Relaxed surfaces of MgAl7Ag8O16 (C2/m)

Miller indices refer to the conventional cell with roughly a = 10.1 Å, b = 11.6 Å, c = 6.3 Å, beta = 105.4°. A slab's termination, or an adsorbate's site, needn't be the most stable one. Unless it was free, the lattice is the bulk crystal's, which may come from another functional.

A (24-1) slab with O added as an adsorbate (32 Ag, 28 Al, 4 Mg and 65 O atoms), relaxed in RPBE with the first 64 atoms held:
129
Lattice="10.9929 0 0 -2.6542 13.8881 0 0 0 23.106" pbc="T T F"
O 4.327 3.809 6.035
O 7.08 5.769 6.004
O 3.255 10.824 6.041
O 10.654 0.406 6.138
O 2.053 2.086 6.137
O 9.446 7.379 6.055
O 5.614 12.577 6.12
O 0.782 9.193 6.152
Ag 3.248 5.554 6.368
Ag 5.81 7.352 6.431
Ag 8.189 9.062 6.417
Ag 7.015 0.354 6.499
Ag 9.485 2.131 6.501
Ag 0.884 3.824 6.471
Ag -0.441 10.836 6.501
Ag 1.994 12.507 6.452
Mg 6.278 3.987 6.572
Al 3.829 2.206 6.75
Al 8.765 5.747 6.713
Al 0.179 7.493 6.707
Al 2.584 9.205 6.694
Al 4.993 10.913 6.717
Al 1.425 0.476 6.768
O 2.115 7.308 6.785
Al 7.365 12.655 6.754
O 4.574 8.988 7.037
O 6.947 10.734 7.013
O 3.394 0.268 7.087
O 5.746 1.94 7.097
O 8.39 3.84 7.082
O -0.267 5.532 7.052
O -1.663 12.479 7.065
O -0.084 7.635 8.535
O 2.511 9.473 8.52
O 1.311 0.692 8.61
O 3.703 2.419 8.609
O 6.153 4.157 8.629
O 8.579 5.936 8.575
O 4.85 11.12 8.561
O 7.222 12.864 8.602
Al 5.631 2.352 9.046
Al 8.033 4.097 9.028
Ag 4.976 5.845 9.026
Mg 1.919 7.56 9.04
Ag 7.366 7.604 9.037
Ag -1.227 9.329 9.033
Ag 1.233 11.061 9.047
Al 3.218 0.593 9.094
Ag 8.677 0.655 9.07
Ag 0.102 2.394 9.067
Ag 2.516 4.115 9.052
Al -0.52 5.839 9.056
Al 4.332 9.289 9.055
Al 6.715 11.039 9.1
Al -1.861 12.762 9.105
Ag 3.625 12.797 9.062
O 8.575 10.987 9.484
O 5.078 0.558 9.612
O 7.503 2.31 9.589
O 9.903 4.059 9.598
O 1.286 5.694 9.636
O 3.89 7.53 9.63
O 6.187 9.253 9.596
O 0.021 12.694 9.598
O 2.974 0.954 11.004
O 5.376 2.697 11.011
O 7.811 4.454 10.986
O -0.785 6.208 11
O 4.037 9.649 11.005
O 6.333 11.376 10.977
O -2.06 13.212 10.974
O 1.654 7.91 11.116
Ag 1.777 2.616 11.544
Ag 4.202 4.354 11.538
Al 9.666 4.43 11.493
Al 1.097 6.14 11.498
Ag 6.601 6.106 11.547
Al 3.511 7.863 11.505
Al -0.255 13.065 11.55
Al 4.838 0.916 11.573
Ag 10.355 0.902 11.586
Al 7.242 2.668 11.556
Ag 8.993 7.838 11.552
Ag 0.463 9.567 11.562
Al 5.888 9.618 11.552
Ag 2.859 11.3 11.571
Mg 8.305 11.339 11.561
Ag 5.246 13.062 11.598
O 6.732 0.869 12.029
O 0.563 4.321 12.003
O 3.004 6.035 12.011
O 1.644 12.973 12.036
O 9.16 2.594 12.063
O 5.372 7.784 12.054
O 7.71 9.416 12.081
O -0.676 11.262 12.061
O 4.445 1.191 13.518
O 7.106 3.126 13.465
O 9.472 4.819 13.519
O 0.898 6.426 13.531
O 3.268 8.18 13.58
O 5.64 9.933 13.559
O -0.516 13.364 13.556
Al 0.466 4.55 13.842
O 8.131 11.548 13.771
Al 9.003 3.021 13.881
Al 2.851 6.258 13.856
Al 5.212 8.011 13.895
Al 7.652 9.679 13.904
Al -0.927 11.383 13.886
Al 1.446 13.157 13.894
Mg 6.449 1.115 14.06
Ag 0.954 1.183 14.147
Ag 3.359 2.897 14.115
Ag 5.831 4.693 14.121
Ag -0.314 8.06 14.106
Ag 8.205 6.445 14.174
Ag 2.042 9.849 14.181
Ag 4.42 11.584 14.181
O -0.215 2.952 14.462
O 2.21 4.622 14.49
O 4.588 6.354 14.511
O -1.536 9.69 14.458
O 6.942 8.106 14.591
O 0.786 11.523 14.551
O 3.135 13.168 14.604
Ag 7.126 13.118 14.672
O 8.251 1.655 14.974
O 9.028 0.766 15.782

A (24-1) slab with O added as an adsorbate (32 Ag, 28 Al, 4 Mg and 65 O atoms), relaxed in RPBE with the first 64 atoms held:
129
Lattice="10.9929 0 0 -2.6542 13.8881 0 0 0 23.106" pbc="T T F"
O 4.327 3.809 6.035
O 7.08 5.769 6.004
O 3.255 10.824 6.041
O 10.654 0.406 6.138
O 2.053 2.086 6.137
O 9.446 7.379 6.055
O 5.614 12.577 6.12
O 0.782 9.193 6.152
Ag 3.248 5.554 6.368
Ag 5.81 7.352 6.431
Ag 8.189 9.062 6.417
Ag 7.015 0.354 6.499
Ag 9.485 2.131 6.501
Ag 0.884 3.824 6.471
Ag -0.441 10.836 6.501
Ag 1.994 12.507 6.452
Mg 6.278 3.987 6.572
Al 3.829 2.206 6.75
Al 8.765 5.747 6.713
Al 0.179 7.493 6.707
Al 2.584 9.205 6.694
Al 4.993 10.913 6.717
Al 1.425 0.476 6.768
O 2.115 7.308 6.785
Al 7.365 12.655 6.754
O 4.574 8.988 7.037
O 6.947 10.734 7.013
O 3.394 0.268 7.087
O 5.746 1.94 7.097
O 8.39 3.84 7.082
O -0.267 5.532 7.052
O -1.663 12.479 7.065
O -0.084 7.635 8.535
O 2.511 9.473 8.52
O 1.311 0.692 8.61
O 3.703 2.419 8.609
O 6.153 4.157 8.629
O 8.579 5.936 8.575
O 4.85 11.12 8.561
O 7.222 12.864 8.602
Al 5.631 2.352 9.046
Al 8.033 4.097 9.028
Ag 4.976 5.845 9.026
Mg 1.919 7.56 9.04
Ag 7.366 7.604 9.037
Ag -1.227 9.329 9.033
Ag 1.233 11.061 9.047
Al 3.218 0.593 9.094
Ag 8.677 0.655 9.07
Ag 0.102 2.394 9.067
Ag 2.516 4.115 9.052
Al -0.52 5.839 9.056
Al 4.332 9.289 9.055
Al 6.715 11.039 9.1
Al -1.861 12.762 9.105
Ag 3.625 12.797 9.062
O 8.575 10.987 9.484
O 5.078 0.558 9.612
O 7.503 2.31 9.589
O 9.903 4.059 9.598
O 1.286 5.694 9.636
O 3.89 7.53 9.63
O 6.187 9.253 9.596
O 0.021 12.694 9.598
O 2.969 0.952 11
O 5.385 2.694 11.027
O 7.816 4.437 11.014
O -0.787 6.214 11
O 4.039 9.649 11.006
O 6.334 11.372 10.974
O -2.064 13.209 10.969
O 1.66 7.92 11.115
Ag 1.785 2.627 11.538
Ag 4.213 4.356 11.541
Al 9.677 4.431 11.502
Al 1.103 6.153 11.493
Al 3.52 7.861 11.496
Al 5.893 9.613 11.547
Al -0.261 13.056 11.541
Al 4.829 0.909 11.566
Ag 10.362 0.898 11.596
Al 7.259 2.646 11.582
Ag 6.607 6.097 11.557
Ag 8.989 7.841 11.555
Ag 0.455 9.568 11.563
Ag 2.849 11.292 11.558
Mg 8.301 11.337 11.558
Ag 5.248 13.051 11.593
O 6.723 0.847 12.006
O 0.58 4.343 11.987
O 3.017 6.045 11.999
O 5.381 7.784 12.045
O 1.63 12.958 12.021
O 9.181 2.589 12.089
O 7.709 9.423 12.087
O -0.695 11.256 12.061
O 4.435 1.166 13.507
O 7.16 3.014 13.542
O 9.493 4.829 13.531
O 0.916 6.445 13.522
O -0.524 13.348 13.545
O 3.287 8.174 13.602
O 5.639 9.925 13.555
Al 0.523 4.582 13.825
Al 2.891 6.268 13.848
O 8.105 11.578 13.804
Al 9.062 3.041 13.921
Al 5.233 8 13.89
Al 7.641 9.695 13.91
Al -0.957 11.391 13.889
Al 1.41 13.128 13.879
Mg 6.424 1.048 14.03
Ag 0.999 1.188 14.108
Ag 3.391 2.904 14.115
Ag 5.88 4.638 14.145
Ag -0.323 8.067 14.1
Ag 8.215 6.447 14.185
Ag 2.021 9.826 14.19
Ag 4.361 11.522 14.156
O -0.097 2.978 14.4
Ag 6.83 13.152 14.397
O 2.26 4.649 14.482
O 4.639 6.331 14.475
O -1.556 9.699 14.455
O 0.757 11.497 14.549
O 6.952 8.112 14.594
O 3.088 13.097 14.584
O 8.14 0.736 15.113
O 8.847 1.928 15.44

A (24-1) slab with O added as an adsorbate (32 Ag, 28 Al, 4 Mg and 65 O atoms), relaxed in RPBE with the first 64 atoms held:
129
Lattice="10.9929 0 0 -2.6542 13.8881 0 0 0 23.106" pbc="T T F"
O 4.327 3.809 6.035
O 7.08 5.769 6.004
O 3.255 10.824 6.041
O 10.654 0.406 6.138
O 2.053 2.086 6.137
O 9.446 7.379 6.055
O 5.614 12.577 6.12
O 0.782 9.193 6.152
Ag 3.248 5.554 6.368
Ag 5.81 7.352 6.431
Ag 8.189 9.062 6.417
Ag 7.015 0.354 6.499
Ag 9.485 2.131 6.501
Ag 0.884 3.824 6.471
Ag -0.441 10.836 6.501
Ag 1.994 12.507 6.452
Mg 6.278 3.987 6.572
Al 3.829 2.206 6.75
Al 8.765 5.747 6.713
Al 0.179 7.493 6.707
Al 2.584 9.205 6.694
Al 4.993 10.913 6.717
Al 1.425 0.476 6.768
O 2.115 7.308 6.785
Al 7.365 12.655 6.754
O 4.574 8.988 7.037
O 6.947 10.734 7.013
O 3.394 0.268 7.087
O 5.746 1.94 7.097
O 8.39 3.84 7.082
O -0.267 5.532 7.052
O -1.663 12.479 7.065
O -0.084 7.635 8.535
O 2.511 9.473 8.52
O 1.311 0.692 8.61
O 3.703 2.419 8.609
O 6.153 4.157 8.629
O 8.579 5.936 8.575
O 4.85 11.12 8.561
O 7.222 12.864 8.602
Al 5.631 2.352 9.046
Al 8.033 4.097 9.028
Ag 4.976 5.845 9.026
Mg 1.919 7.56 9.04
Ag 7.366 7.604 9.037
Ag -1.227 9.329 9.033
Ag 1.233 11.061 9.047
Al 3.218 0.593 9.094
Ag 8.677 0.655 9.07
Ag 0.102 2.394 9.067
Ag 2.516 4.115 9.052
Al -0.52 5.839 9.056
Al 4.332 9.289 9.055
Al 6.715 11.039 9.1
Al -1.861 12.762 9.105
Ag 3.625 12.797 9.062
O 8.575 10.987 9.484
O 5.078 0.558 9.612
O 7.503 2.31 9.589
O 9.903 4.059 9.598
O 1.286 5.694 9.636
O 3.89 7.53 9.63
O 6.187 9.253 9.596
O 0.021 12.694 9.598
O 2.991 0.934 11.026
O 5.382 2.694 11.027
O 7.806 4.459 10.983
O -0.782 6.209 11.003
O 4.034 9.652 11.01
O 6.327 11.369 10.973
O -2.061 13.21 10.963
O 1.65 7.915 11.119
Ag 10.367 0.909 11.55
Ag 1.799 2.614 11.55
Al 7.26 2.673 11.544
Ag 4.207 4.354 11.54
Al 9.669 4.431 11.505
Al 1.101 6.139 11.495
Ag 6.599 6.104 11.536
Al 3.508 7.863 11.504
Al 5.888 9.605 11.539
Al -0.264 13.054 11.542
Al 4.858 0.902 11.6
Ag 8.991 7.837 11.552
Ag 0.45 9.573 11.567
Ag 2.866 11.296 11.625
Mg 8.289 11.339 11.554
Ag 5.253 13.057 11.592
O 6.737 0.86 12.001
O 9.185 2.608 11.992
O 0.587 4.321 11.994
O 3.007 6.038 12.001
O 5.371 7.775 12.04
O 7.705 9.419 12.075
O -0.71 11.27 12.059
O 1.654 12.958 12.13
O 7.151 3.123 13.497
O 9.493 4.768 13.496
O 0.907 6.424 13.543
O 4.54 1.132 13.554
O 3.279 8.172 13.58
O 5.644 9.899 13.553
O -0.581 13.396 13.555
Al 9.077 2.856 13.847
Al 0.48 4.557 13.835
Al 2.863 6.247 13.849
O 8.081 11.58 13.811
Al 5.219 7.98 13.884
Al 7.617 9.67 13.9
Al -1.005 11.354 13.883
Mg 6.636 1.194 14.025
Al 1.238 13.221 13.958
Ag 3.431 2.874 14.142
Ag 5.86 4.684 14.115
Ag 8.224 6.397 14.146
Ag -0.339 8.048 14.105
Ag 0.975 1.24 14.163
Ag 2.026 9.836 14.153
Ag 7.004 13.376 14.223
Ag 4.616 11.605 14.29
O -1.59 9.673 14.446
O 8.599 1.247 14.548
O -0.164 2.978 14.5
O 2.245 4.603 14.457
O 4.599 6.331 14.499
O 0.708 11.472 14.49
O 6.948 8.064 14.567
O 3.72 13.345 15.103
O 2.365 13.114 15.48

A (24-1) slab (32 Ag, 28 Al, 4 Mg and 64 O atoms), relaxed in RPBE with the first 64 atoms held:
128
Lattice="10.9929 0 0 -2.6542 13.8881 0 0 0 23.106" pbc="T T F"
O 4.327 3.809 6.035
O 7.08 5.769 6.004
O 3.255 10.824 6.041
O 10.654 0.406 6.138
O 2.053 2.086 6.137
O 9.446 7.379 6.055
O 5.614 12.577 6.12
O 0.782 9.193 6.152
Ag 3.248 5.554 6.368
Ag 5.81 7.352 6.431
Ag 8.189 9.062 6.417
Ag 7.015 0.354 6.499
Ag 9.485 2.131 6.501
Ag 0.884 3.824 6.471
Ag -0.441 10.836 6.501
Ag 1.994 12.507 6.452
Mg 6.278 3.987 6.572
Al 3.829 2.206 6.75
Al 8.765 5.747 6.713
Al 0.179 7.493 6.707
Al 2.584 9.205 6.694
Al 4.993 10.913 6.717
Al 1.425 0.476 6.768
O 2.115 7.308 6.785
Al 7.365 12.655 6.754
O 4.574 8.988 7.037
O 6.947 10.734 7.013
O 3.394 0.268 7.087
O 5.746 1.94 7.097
O 8.39 3.84 7.082
O -0.267 5.532 7.052
O -1.663 12.479 7.065
O -0.084 7.635 8.535
O 2.511 9.473 8.52
O 1.311 0.692 8.61
O 3.703 2.419 8.609
O 6.153 4.157 8.629
O 8.579 5.936 8.575
O 4.85 11.12 8.561
O 7.222 12.864 8.602
Al 5.631 2.352 9.046
Al 8.033 4.097 9.028
Ag 4.976 5.845 9.026
Mg 1.919 7.56 9.04
Ag 7.366 7.604 9.037
Ag -1.227 9.329 9.033
Ag 1.233 11.061 9.047
Al 3.218 0.593 9.094
Ag 8.677 0.655 9.07
Ag 0.102 2.394 9.067
Ag 2.516 4.115 9.052
Al -0.52 5.839 9.056
Al 4.332 9.289 9.055
Al 6.715 11.039 9.1
Al -1.861 12.762 9.105
Ag 3.625 12.797 9.062
O 8.575 10.987 9.484
O 5.078 0.558 9.612
O 7.503 2.31 9.589
O 9.903 4.059 9.598
O 1.286 5.694 9.636
O 3.89 7.53 9.63
O 6.187 9.253 9.596
O 0.021 12.694 9.598
O 2.98 0.951 11.008
O 5.379 2.699 11.018
O 7.805 4.451 10.994
O -0.786 6.204 11.009
O 4.041 9.646 11.01
O 6.338 11.368 10.976
O -2.051 13.205 10.971
O 1.653 7.911 11.123
Ag 1.787 2.615 11.541
Ag 4.206 4.354 11.536
Al 9.665 4.418 11.513
Al 1.097 6.136 11.502
Ag 6.603 6.101 11.544
Al 3.513 7.859 11.506
Al 4.848 0.913 11.58
Ag 10.365 0.894 11.557
Al 7.25 2.658 11.56
Ag 8.994 7.837 11.56
Ag 0.461 9.569 11.574
Al 5.896 9.61 11.552
Ag 2.862 11.294 11.57
Mg 8.309 11.338 11.567
Al -0.246 13.059 11.551
Ag 5.251 13.053 11.577
O 6.73 0.852 11.977
O 9.18 2.591 11.997
O 0.579 4.318 11.996
O 3.006 6.034 12.003
O 5.378 7.778 12.044
O 1.649 12.962 12.031
O 7.716 9.423 12.085
O -0.681 11.263 12.071
O 4.495 1.171 13.524
O 7.136 3.071 13.508
O 9.486 4.739 13.522
O 0.898 6.419 13.542
O 3.281 8.164 13.592
O 5.652 9.911 13.568
O -0.498 13.368 13.554
Al 0.466 4.534 13.839
O 8.112 11.59 13.825
Al 9.054 2.806 13.857
Al 2.864 6.244 13.851
Al 5.234 7.986 13.889
Al 7.643 9.693 13.911
Al -0.943 11.407 13.899
Al 1.463 13.152 13.893
Mg 6.609 1.023 14.033
Ag 1.003 1.188 14.137
Ag 3.399 2.88 14.105
Ag 5.868 4.657 14.105
Ag -0.326 8.062 14.105
Ag 8.231 6.389 14.155
Ag 2.039 9.837 14.187
Ag 4.417 11.549 14.176
Ag 6.982 13.343 14.247
O -0.161 2.925 14.469
O 2.23 4.605 14.467
O 4.614 6.321 14.484
O -1.548 9.707 14.45
O 0.783 11.519 14.55
O 8.559 1.203 14.574
O 6.972 8.075 14.564
O 3.147 13.132 14.603

A (24-1) slab with O2H added as an adsorbate (32 Ag, 28 Al, 1 H, 4 Mg and 66 O atoms), relaxed in RPBE with the first 64 atoms held:
131
Lattice="10.9929 0 0 -2.6542 13.8881 0 0 0 23.106" pbc="T T F"
O 4.327 3.809 6.035
O 7.08 5.769 6.004
O 3.255 10.824 6.041
O 10.654 0.406 6.138
O 2.053 2.086 6.137
O 9.446 7.379 6.055
O 5.614 12.577 6.12
O 0.782 9.193 6.152
Ag 3.248 5.554 6.368
Ag 5.81 7.352 6.431
Ag 8.189 9.062 6.417
Ag 7.015 0.354 6.499
Ag 9.485 2.131 6.501
Ag 0.884 3.824 6.471
Ag -0.441 10.836 6.501
Ag 1.994 12.507 6.452
Mg 6.278 3.987 6.572
Al 3.829 2.206 6.75
Al 8.765 5.747 6.713
Al 0.179 7.493 6.707
Al 2.584 9.205 6.694
Al 4.993 10.913 6.717
Al 1.425 0.476 6.768
O 2.115 7.308 6.785
Al 7.365 12.655 6.754
O 4.574 8.988 7.037
O 6.947 10.734 7.013
O 3.394 0.268 7.087
O 5.746 1.94 7.097
O 8.39 3.84 7.082
O -0.267 5.532 7.052
O -1.663 12.479 7.065
O -0.084 7.635 8.535
O 2.511 9.473 8.52
O 1.311 0.692 8.61
O 3.703 2.419 8.609
O 6.153 4.157 8.629
O 8.579 5.936 8.575
O 4.85 11.12 8.561
O 7.222 12.864 8.602
Al 5.631 2.352 9.046
Al 8.033 4.097 9.028
Ag 4.976 5.845 9.026
Mg 1.919 7.56 9.04
Ag 7.366 7.604 9.037
Ag -1.227 9.329 9.033
Ag 1.233 11.061 9.047
Al 3.218 0.593 9.094
Ag 8.677 0.655 9.07
Ag 0.102 2.394 9.067
Ag 2.516 4.115 9.052
Al -0.52 5.839 9.056
Al 4.332 9.289 9.055
Al 6.715 11.039 9.1
Al -1.861 12.762 9.105
Ag 3.625 12.797 9.062
O 8.575 10.987 9.484
O 5.078 0.558 9.612
O 7.503 2.31 9.589
O 9.903 4.059 9.598
O 1.286 5.694 9.636
O 3.89 7.53 9.63
O 6.187 9.253 9.596
O 0.021 12.694 9.598
O 2.974 0.954 11
O 5.382 2.7 11.021
O 7.807 4.446 10.996
O -0.785 6.212 10.997
O 4.036 9.648 11.005
O 6.33 11.378 10.976
O -2.056 13.206 10.969
O 1.652 7.914 11.117
Ag 1.788 2.623 11.542
Ag 4.206 4.358 11.546
Al 9.666 4.437 11.493
Al 1.096 6.143 11.499
Al 3.51 7.863 11.504
Al -0.252 13.065 11.549
Al 4.839 0.918 11.583
Ag 10.37 0.899 11.558
Al 7.246 2.657 11.56
Ag 6.599 6.102 11.551
Ag 8.991 7.842 11.553
Ag 0.459 9.57 11.566
Al 5.887 9.617 11.551
Ag 2.852 11.296 11.565
Mg 8.308 11.333 11.557
Ag 5.238 13.064 11.595
O 6.732 0.873 12.046
O 9.175 2.583 12.032
O 0.568 4.321 12.006
O 3.001 6.038 12.011
O 1.643 12.968 12.033
O 5.371 7.782 12.05
O 7.708 9.423 12.084
O -0.683 11.264 12.066
O 4.439 1.187 13.501
O 7.155 3.096 13.529
O 9.473 4.803 13.489
O 0.888 6.436 13.532
O -0.518 13.372 13.544
O 3.267 8.178 13.589
O 5.638 9.925 13.557
Al 9.036 2.967 13.836
Al 0.462 4.563 13.846
O 8.113 11.576 13.795
Al 2.853 6.262 13.858
Al 5.217 8.005 13.892
Al 7.637 9.694 13.908
Al -0.943 11.406 13.892
Al 1.437 13.161 13.89
Mg 6.436 1.136 14.119
Ag 0.983 1.213 14.138
Ag 3.372 2.908 14.117
Ag 5.857 4.681 14.146
Ag -0.331 8.074 14.103
Ag 8.211 6.436 14.161
Ag 2.024 9.846 14.187
Ag 4.392 11.559 14.156
Ag 6.97 13.288 14.223
O -0.218 2.972 14.506
O 2.209 4.633 14.491
O 4.598 6.345 14.499
O -1.554 9.712 14.458
O 6.949 8.103 14.585
O 0.771 11.53 14.557
O 3.132 13.146 14.592
O 8.559 1.271 14.729
H 8.602 1.348 15.7
O 5.953 1.788 16.279
O 6.903 1.889 17.12

A (24-1) slab with O2H added as an adsorbate (32 Ag, 28 Al, 1 H, 4 Mg and 66 O atoms), relaxed in RPBE with the first 64 atoms held:
131
Lattice="10.9929 0 0 -2.6542 13.8881 0 0 0 23.106" pbc="T T F"
O 4.327 3.809 6.035
O 7.08 5.769 6.004
O 3.255 10.824 6.041
O 10.654 0.406 6.138
O 2.053 2.086 6.137
O 9.446 7.379 6.055
O 5.614 12.577 6.12
O 0.782 9.193 6.152
Ag 3.248 5.554 6.368
Ag 5.81 7.352 6.431
Ag 8.189 9.062 6.417
Ag 7.015 0.354 6.499
Ag 9.485 2.131 6.501
Ag 0.884 3.824 6.471
Ag -0.441 10.836 6.501
Ag 1.994 12.507 6.452
Mg 6.278 3.987 6.572
Al 3.829 2.206 6.75
Al 8.765 5.747 6.713
Al 0.179 7.493 6.707
Al 2.584 9.205 6.694
Al 4.993 10.913 6.717
Al 1.425 0.476 6.768
O 2.115 7.308 6.785
Al 7.365 12.655 6.754
O 4.574 8.988 7.037
O 6.947 10.734 7.013
O 3.394 0.268 7.087
O 5.746 1.94 7.097
O 8.39 3.84 7.082
O -0.267 5.532 7.052
O -1.663 12.479 7.065
O -0.084 7.635 8.535
O 2.511 9.473 8.52
O 1.311 0.692 8.61
O 3.703 2.419 8.609
O 6.153 4.157 8.629
O 8.579 5.936 8.575
O 4.85 11.12 8.561
O 7.222 12.864 8.602
Al 5.631 2.352 9.046
Al 8.033 4.097 9.028
Ag 4.976 5.845 9.026
Mg 1.919 7.56 9.04
Ag 7.366 7.604 9.037
Ag -1.227 9.329 9.033
Ag 1.233 11.061 9.047
Al 3.218 0.593 9.094
Ag 8.677 0.655 9.07
Ag 0.102 2.394 9.067
Ag 2.516 4.115 9.052
Al -0.52 5.839 9.056
Al 4.332 9.289 9.055
Al 6.715 11.039 9.1
Al -1.861 12.762 9.105
Ag 3.625 12.797 9.062
O 8.575 10.987 9.484
O 5.078 0.558 9.612
O 7.503 2.31 9.589
O 9.903 4.059 9.598
O 1.286 5.694 9.636
O 3.89 7.53 9.63
O 6.187 9.253 9.596
O 0.021 12.694 9.598
O 2.977 0.951 11.005
O 5.376 2.698 11.01
O 7.805 4.453 10.989
O -0.781 6.203 11.004
O 4.042 9.647 11.008
O 6.337 11.37 10.976
O -2.061 13.218 10.972
O 1.655 7.914 11.119
Ag 1.793 2.615 11.536
Ag 4.21 4.356 11.534
Al 9.662 4.412 11.529
Al 1.1 6.138 11.496
Ag 6.604 6.099 11.545
Al 3.514 7.861 11.505
Al 5.898 9.609 11.549
Al -0.252 13.062 11.548
Al 4.847 0.912 11.572
Ag 10.354 0.92 11.58
Al 7.254 2.661 11.574
Ag 8.997 7.833 11.554
Ag 0.461 9.57 11.567
Ag 2.859 11.294 11.566
Mg 8.309 11.34 11.561
Ag 5.247 13.053 11.576
O 6.722 0.847 11.969
O 0.592 4.312 11.995
O 3.011 6.038 12.001
O 5.38 7.779 12.043
O 1.644 12.961 12.025
O 9.173 2.611 12.063
O 7.719 9.422 12.079
O -0.684 11.263 12.063
O 4.481 1.167 13.518
O 7.081 3.071 13.477
O 9.511 4.777 13.486
O 0.907 6.429 13.531
O -0.502 13.363 13.547
O 3.282 8.172 13.586
O 5.655 9.913 13.564
Al 0.474 4.554 13.825
Al 2.868 6.252 13.849
O 8.118 11.579 13.812
Al 5.237 7.992 13.888
Al 7.649 9.687 13.906
Al -0.943 11.4 13.892
Al 1.457 13.149 13.887
Mg 6.576 1.027 14.024
Al 8.968 2.894 13.99
Ag 1.017 1.191 14.138
Ag 3.403 2.889 14.104
Ag 5.849 4.664 14.111
Ag -0.318 8.063 14.099
Ag 8.24 6.4 14.152
Ag 2.038 9.838 14.183
Ag 4.413 11.546 14.169
Ag 6.972 13.316 14.178
O -1.542 9.701 14.449
O 8.551 1.143 14.486
O -0.134 2.954 14.533
O 2.236 4.617 14.467
O 4.613 6.335 14.49
O 0.779 11.517 14.545
O 6.974 8.078 14.561
O 3.14 13.126 14.596
O 8.479 3.38 15.856
H 10.316 3.158 16.073
O 9.548 3.34 16.731
